Relaxed structures from a DFT study of the aqueous equilibrium [MnCl3(H2O)2]⁻ + Cl⁻ ⇌ [MnCl4]²⁻ + 2 H2O

They can include metastable forms and fragments. Learned potentials proposed many of the starting structures.

A dissolved species (4 Cl and 1 Mn atoms, charge -2, sextet), relaxed in B3LYP-D4 in a continuum of water:
5
pbc="F F F"
Mn 0 -0.001 0
Cl 0.944 -2.208 0.111
Cl -0.505 0.772 2.219
Cl 1.578 1.493 -1.025
Cl -2.017 -0.057 -1.305

A dissolved species with 12 outer waters (4 Cl, 24 H, 1 Mn and 12 O atoms, charge -2, sextet), relaxed in B3LYP-D4 in a continuum of water:
41
pbc="F F F"
Mn -1.346 -1.465 0.658
Cl -0.979 -3.63 1.571
Cl -1.627 0.132 2.432
Cl 0.512 -0.949 -0.805
Cl -3.365 -1.424 -0.651
O 1.388 0.063 3.529
H 1.925 0.61 2.896
H 0.465 0.147 3.214
O -2.64 -5.039 -3.757
H -3.564 -5.085 -4.043
H -2.456 -4.075 -3.66
O -2 -2.366 -3.408
H -2.411 -2.029 -2.584
H -2.279 -1.741 -4.095
O 2.876 1.477 1.738
H 3.23 0.705 1.239
H 2.205 1.858 1.128
O 1.837 -2.645 2.946
H 1.002 -2.936 2.533
H 1.692 -1.693 3.15
O 0.955 2.192 -0.178
H 0.045 2.471 0.107
H 0.841 1.241 -0.381
O -2.794 1.596 -1.736
H -3.071 0.722 -1.398
H -2.043 1.385 -2.344
O 1.099 3.012 -2.8
H 0.663 3.873 -2.89
H 1.091 2.821 -1.829
O -1.635 2.729 0.493
H -2.076 2.361 -0.314
H -1.725 2.017 1.157
O 3.58 -0.835 0.331
H 4.129 -0.672 -0.451
H 2.687 -1.006 -0.028
O 1.633 0.9 6.143
H 1.547 1.864 6.135
H 1.539 0.633 5.196
O -0.634 0.9 -3.318
H -0.283 0.22 -2.715
H -0.016 1.662 -3.211

A dissolved species with 12 outer waters (4 Cl, 24 H, 1 Mn and 12 O atoms, charge -2, sextet), relaxed in B3LYP-D4 in a continuum of water:
41
pbc="F F F"
Mn 0.028 -0.994 0.857
Cl 0.469 -3.331 0.937
Cl -0.034 -0.107 3.08
Cl 1.748 0.036 -0.503
Cl -2.108 -0.525 -0.186
O -0.279 -1.093 -2.902
H 0.516 -0.758 -2.448
H -1.004 -0.811 -2.313
O 0.9 3.84 4.42
H 1.562 3.126 4.298
H 0.333 3.745 3.632
O 0.431 2.628 -2.098
H 1.035 3.347 -1.794
H 0.831 1.815 -1.737
O 2.18 4.51 -1.036
H 2.246 3.99 -0.198
H 1.741 5.337 -0.785
O -0.401 2.929 1.994
H -0.926 2.901 1.153
H -0.431 2.014 2.339
O -0.361 -3.754 -2.136
H -0.008 -3.698 -1.222
H -0.28 -2.83 -2.479
O -1.727 2.715 -0.388
H -1.975 1.771 -0.35
H -0.979 2.732 -1.037
O 2.669 1.706 3.686
H 2.681 2.1 2.784
H 1.976 1.023 3.614
O 2.199 2.813 1.139
H 1.258 2.922 1.436
H 2.177 1.977 0.632
O 0.963 -5.611 -3.692
H 0.28 -6.243 -3.961
H 0.485 -4.951 -3.136
O -2.987 -3.524 -1.218
H -2.103 -3.699 -1.62
H -2.892 -2.619 -0.867
O -3.144 -5.17 1.001
H -3.966 -5.671 0.899
H -3.105 -4.59 0.202
